Relaxed structures from a DFT study of the Si adatom on Si-terminated C54 TiSi2(111)

They can include metastable forms and reference structures, such as a clean host or a free molecule. Learned potentials proposed many of the starting structures, and made any amorphous part.

The clean face (10 Si and 5 Ti atoms), relaxed in r2SCAN with the first 6 atoms held:
15
Lattice="4.7573 0 0 1.2 4.7355 0 0 0 24" pbc="T T F"
Ti 3.6 2.704 6.5
Si 3.623 0.179 6.825
Si 1.244 2.096 7.755
Si 2.377 4.328 8.034
Si 3.556 1.51 8.963
Ti 4.779 3.72 9.289
Ti 1.178 0.913 10.206
Si 2.412 3.105 10.475
Si 3.601 0.316 11.5
Si 4.728 2.54 11.766
Si 2.371 4.446 12.523
Ti 2.374 1.932 13.152
Ti 4.758 3.889 13.915
Si 4.706 1.425 14.228
Si 2.441 4.254 14.871

A slab (60 Si and 30 Ti atoms), relaxed in r2SCAN with the first 36 atoms held:
90
Lattice="7.1574 9.4709 0 -7.1147 9.4709 0 0 0 24" pbc="T T F"
Ti -1.157 2.704 6.5
Ti -4.715 7.44 6.5
Ti 0.043 7.44 6.5
Ti 4.8 7.44 6.5
Ti -3.515 12.175 6.5
Ti 1.243 12.175 6.5
Si 0.065 4.914 6.825
Si -3.492 9.65 6.825
Si 1.265 9.65 6.825
Si 6.023 9.65 6.825
Si -2.292 14.385 6.825
Si 2.465 14.385 6.825
Si 1.244 2.096 7.755
Si -2.313 6.831 7.755
Si 2.444 6.831 7.755
Si -1.113 11.567 7.755
Si 3.644 11.567 7.755
Si 0.087 16.302 7.755
Si -2.38 4.328 8.034
Si 2.377 4.328 8.034
Si -5.937 9.064 8.034
Si -1.18 9.064 8.034
Si 3.577 9.064 8.034
Si 0.02 13.799 8.034
Si -0.001 6.245 8.963
Si -3.559 10.981 8.963
Si 1.199 10.981 8.963
Si 5.956 10.981 8.963
Si -2.359 15.716 8.963
Si 2.399 15.716 8.963
Ti 0.021 3.72 9.289
Ti -3.536 8.455 9.289
Ti 1.221 8.455 9.289
Ti 5.979 8.455 9.289
Ti -2.336 13.191 9.289
Ti 2.421 13.191 9.289
Ti -2.379 5.649 10.206
Ti 2.378 5.649 10.206
Ti -5.937 10.384 10.206
Ti -1.179 10.384 10.206
Ti 3.578 10.384 10.206
Ti 0.021 15.12 10.206
Si -1.143 7.84 10.475
Si 3.614 7.84 10.475
Si -4.701 12.576 10.475
Si 0.057 12.576 10.475
Si 4.814 12.576 10.475
Si 1.257 17.311 10.475
Si 0.043 5.053 11.501
Si -3.514 9.789 11.501
Si 1.243 9.789 11.501
Si 6 9.789 11.501
Si -2.314 14.524 11.501
Si 2.443 14.524 11.501
Si -0.029 2.54 11.766
Si -3.587 7.275 11.766
Si 1.171 7.275 11.766
Si -2.387 12.011 11.766
Si 2.37 12.011 11.766
Si -1.187 16.746 11.766
Si -2.386 4.447 12.522
Si 2.371 4.447 12.522
Si -5.944 9.182 12.522
Si -1.186 9.182 12.522
Si 3.571 9.182 12.522
Si 0.014 13.918 12.522
Ti -1.183 6.67 13.153
Ti 3.574 6.67 13.153
Ti -4.741 11.405 13.153
Ti 0.016 11.405 13.153
Ti 4.774 11.405 13.153
Ti 1.216 16.141 13.153
Ti 0 3.889 13.913
Ti -3.558 8.624 13.913
Ti 1.2 8.624 13.913
Ti 5.957 8.624 13.913
Ti -2.358 13.36 13.913
Ti 2.4 13.36 13.913
Si -0.052 1.425 14.227
Si -3.61 6.16 14.227
Si 1.148 6.16 14.227
Si -2.41 10.896 14.227
Si 2.348 10.896 14.227
Si -1.21 15.631 14.227
Si -2.317 4.256 14.871
Si 2.44 4.256 14.871
Si -5.875 8.992 14.871
Si -1.117 8.992 14.871
Si 3.64 8.992 14.871
Si 0.083 13.727 14.871

A slab (61 Si and 30 Ti atoms), relaxed in r2SCAN with the first 36 atoms held:
91
Lattice="7.1574 9.4709 0 -7.1147 9.4709 0 0 0 24" pbc="T T F"
Ti -1.157 2.704 6.5
Ti -4.715 7.44 6.5
Ti 0.043 7.44 6.5
Ti 4.8 7.44 6.5
Ti -3.515 12.175 6.5
Ti 1.243 12.175 6.5
Si 0.065 4.914 6.825
Si -3.492 9.65 6.825
Si 1.265 9.65 6.825
Si 6.023 9.65 6.825
Si -2.292 14.385 6.825
Si 2.465 14.385 6.825
Si 1.244 2.096 7.755
Si -2.313 6.831 7.755
Si 2.444 6.831 7.755
Si -1.113 11.567 7.755
Si 3.644 11.567 7.755
Si 0.087 16.302 7.755
Si -2.38 4.328 8.034
Si 2.377 4.328 8.034
Si -5.937 9.064 8.034
Si -1.18 9.064 8.034
Si 3.577 9.064 8.034
Si 0.02 13.799 8.034
Si -0.001 6.245 8.963
Si -3.559 10.981 8.963
Si 1.199 10.981 8.963
Si 5.956 10.981 8.963
Si -2.359 15.716 8.963
Si 2.399 15.716 8.963
Ti 0.021 3.72 9.289
Ti -3.536 8.455 9.289
Ti 1.221 8.455 9.289
Ti 5.979 8.455 9.289
Ti -2.336 13.191 9.289
Ti 2.421 13.191 9.289
Ti -2.372 5.646 10.201
Ti 2.379 5.646 10.198
Ti -5.933 10.384 10.224
Ti -1.187 10.382 10.202
Ti 3.579 10.388 10.204
Ti 0.021 15.12 10.206
Si -5.894 7.845 10.49
Si -1.141 7.837 10.472
Si 3.619 7.839 10.467
Si -4.706 12.58 10.512
Si 0.048 12.575 10.459
Si 4.811 12.572 10.479
Si 0.045 5.061 11.505
Si -3.516 9.78 11.511
Si 1.236 9.786 11.495
Si 6.004 9.787 11.503
Si -2.318 14.525 11.5
Si 2.454 14.512 11.489
Si 1.178 7.279 11.741
Si 2.344 12.01 11.745
Si -0.032 2.553 11.775
Si -3.577 7.258 11.765
Si -2.387 12.001 11.767
Si -1.185 16.744 11.764
Si -2.385 4.463 12.514
Si -1.19 9.177 12.509
Si 3.559 9.176 12.506
Si 0.006 13.901 12.511
Si 2.385 4.48 12.604
Si -5.94 9.143 12.629
Ti 3.59 6.7 13.118
Ti 4.712 11.414 13.074
Ti 1.22 16.087 13.123
Ti -1.173 6.674 13.166
Ti -4.749 11.412 13.168
Ti 0.009 11.394 13.153
Ti -3.556 8.593 13.904
Ti 1.204 8.58 13.901
Ti 5.987 8.609 13.919
Ti 2.396 13.331 13.9
Ti -2.349 13.357 13.906
Ti -0.004 3.887 13.966
Si -0.205 1.438 14.16
Si -3.624 6.144 14.234
Si 1.233 6.078 14.201
Si -2.422 10.89 14.229
Si 2.341 10.861 14.207
Si -1.191 15.627 14.225
Si -2.347 4.223 14.862
Si -1.119 8.991 14.851
Si 3.667 8.979 14.854
Si 0.086 13.713 14.857
Si 2.478 4.111 15.016
Si -5.636 9.515 15.077
Si 1.173 2.321 15.828

A slab (61 Si and 30 Ti atoms), relaxed in r2SCAN with the first 36 atoms held:
91
Lattice="7.1574 9.4709 0 -7.1147 9.4709 0 0 0 24" pbc="T T F"
Ti -1.157 2.704 6.5
Ti -4.715 7.44 6.5
Ti 0.043 7.44 6.5
Ti 4.8 7.44 6.5
Ti -3.515 12.175 6.5
Ti 1.243 12.175 6.5
Si 0.065 4.914 6.825
Si -3.492 9.65 6.825
Si 1.265 9.65 6.825
Si 6.023 9.65 6.825
Si -2.292 14.385 6.825
Si 2.465 14.385 6.825
Si 1.244 2.096 7.755
Si -2.313 6.831 7.755
Si 2.444 6.831 7.755
Si -1.113 11.567 7.755
Si 3.644 11.567 7.755
Si 0.087 16.302 7.755
Si -2.38 4.328 8.034
Si 2.377 4.328 8.034
Si -5.937 9.064 8.034
Si -1.18 9.064 8.034
Si 3.577 9.064 8.034
Si 0.02 13.799 8.034
Si -0.001 6.245 8.963
Si -3.559 10.981 8.963
Si 1.199 10.981 8.963
Si 5.956 10.981 8.963
Si -2.359 15.716 8.963
Si 2.399 15.716 8.963
Ti 0.021 3.72 9.289
Ti -3.536 8.455 9.289
Ti 1.221 8.455 9.289
Ti 5.979 8.455 9.289
Ti -2.336 13.191 9.289
Ti 2.421 13.191 9.289
Ti -2.383 5.652 10.204
Ti 2.388 5.652 10.197
Ti -5.926 10.388 10.206
Ti -1.174 10.383 10.219
Ti 3.58 10.387 10.2
Ti 0.018 15.119 10.212
Si -1.133 7.833 10.476
Si 3.62 7.843 10.477
Si -4.705 12.595 10.512
Si 0.055 12.575 10.476
Si 4.81 12.579 10.465
Si 1.257 17.309 10.459
Si 0.037 5.059 11.482
Si -3.495 9.771 11.504
Si 1.25 9.778 11.506
Si 5.991 9.792 11.497
Si -2.319 14.52 11.506
Si 2.43 14.522 11.505
Si -0.06 2.563 11.712
Si 1.175 7.268 11.748
Si -3.579 7.267 11.783
Si -2.404 12.006 11.794
Si 2.365 12.008 11.761
Si -1.18 16.749 11.764
Si -2.404 4.453 12.509
Si -5.949 9.148 12.517
Si -1.183 9.161 12.508
Si 3.583 9.198 12.52
Si -0.01 13.912 12.534
Si 2.406 4.454 12.66
Ti -4.793 11.381 13.029
Ti 3.584 6.711 13.09
Ti 4.761 11.424 13.137
Ti -1.166 6.65 13.151
Ti 0.029 11.396 13.165
Ti 1.211 16.136 13.175
Ti -0.031 3.879 13.878
Ti -3.538 8.619 13.943
Ti 1.251 8.555 13.904
Ti 5.977 8.619 13.924
Ti 2.39 13.336 13.911
Ti -2.399 13.358 13.966
Si -0.046 1.406 14.085
Si 1.26 6.032 14.168
Si -3.618 6.146 14.221
Si 2.361 10.857 14.211
Si -1.229 15.617 14.23
Si -2.322 10.868 14.352
Si -1.059 8.88 14.839
Si -2.333 4.239 14.859
Si 3.665 8.948 14.873
Si -5.851 9.023 14.918
Si 0.081 13.727 14.881
Si 2.34 3.732 15.023
Si -4.269 10.849 15.65

A slab (61 Si and 30 Ti atoms), relaxed in r2SCAN with the first 36 atoms held:
91
Lattice="7.1574 9.4709 0 -7.1147 9.4709 0 0 0 24" pbc="T T F"
Ti -1.157 2.704 6.5
Ti -4.715 7.44 6.5
Ti 0.043 7.44 6.5
Ti 4.8 7.44 6.5
Ti -3.515 12.175 6.5
Ti 1.243 12.175 6.5
Si 0.065 4.914 6.825
Si -3.492 9.65 6.825
Si 1.265 9.65 6.825
Si 6.023 9.65 6.825
Si -2.292 14.385 6.825
Si 2.465 14.385 6.825
Si 1.244 2.096 7.755
Si -2.313 6.831 7.755
Si 2.444 6.831 7.755
Si -1.113 11.567 7.755
Si 3.644 11.567 7.755
Si 0.087 16.302 7.755
Si -2.38 4.328 8.034
Si 2.377 4.328 8.034
Si -5.937 9.064 8.034
Si -1.18 9.064 8.034
Si 3.577 9.064 8.034
Si 0.02 13.799 8.034
Si -0.001 6.245 8.963
Si -3.559 10.981 8.963
Si 1.199 10.981 8.963
Si 5.956 10.981 8.963
Si -2.359 15.716 8.963
Si 2.399 15.716 8.963
Ti 0.021 3.72 9.289
Ti -3.536 8.455 9.289
Ti 1.221 8.455 9.289
Ti 5.979 8.455 9.289
Ti -2.336 13.191 9.289
Ti 2.421 13.191 9.289
Ti -2.38 5.65 10.214
Ti 2.381 5.646 10.206
Ti -5.933 10.392 10.199
Ti -1.173 10.387 10.206
Ti 3.579 10.381 10.204
Ti 0.024 15.125 10.194
Si -1.146 7.84 10.466
Si 3.613 7.838 10.47
Si -4.696 12.577 10.487
Si 0.052 12.582 10.487
Si 4.818 12.57 10.472
Si 1.261 17.317 10.477
Si 0.034 5.052 11.505
Si -3.508 9.786 11.503
Si 1.254 9.77 11.501
Si 5.999 9.797 11.491
Si -2.321 14.53 11.502
Si 2.439 14.527 11.507
Si -2.384 12.023 11.749
Si -1.197 16.763 11.735
Si -0.028 2.543 11.761
Si -3.584 7.268 11.796
Si 1.172 7.262 11.773
Si 2.376 11.999 11.769
Si -2.429 4.431 12.492
Si 2.36 4.468 12.532
Si -5.932 9.207 12.531
Si -1.18 9.16 12.517
Si 3.58 9.175 12.52
Si 0.019 13.925 12.56
Ti -4.738 11.427 13.14
Ti 0.019 11.391 13.131
Ti 1.193 16.173 13.054
Ti -1.196 6.658 13.17
Ti 3.598 6.673 13.185
Ti 4.776 11.396 13.164
Ti -0.003 3.88 13.912
Ti -3.551 8.621 13.921
Ti 1.209 8.604 13.911
Ti 5.964 8.602 13.893
Ti -2.352 13.337 13.929
Ti 2.376 13.352 13.923
Si -0.037 1.404 14.202
Si 1.156 6.147 14.233
Si -2.404 10.865 14.163
Si 2.337 10.875 14.215
Si -1.039 15.524 14.178
Si -3.767 6.223 14.54
Si -2.32 4.316 14.81
Si 2.443 4.235 14.882
Si -5.861 8.963 14.885
Si -1.104 8.981 14.871
Si 3.65 8.986 14.868
Si 0.007 13.337 14.949
Si 1.259 15.222 15.668
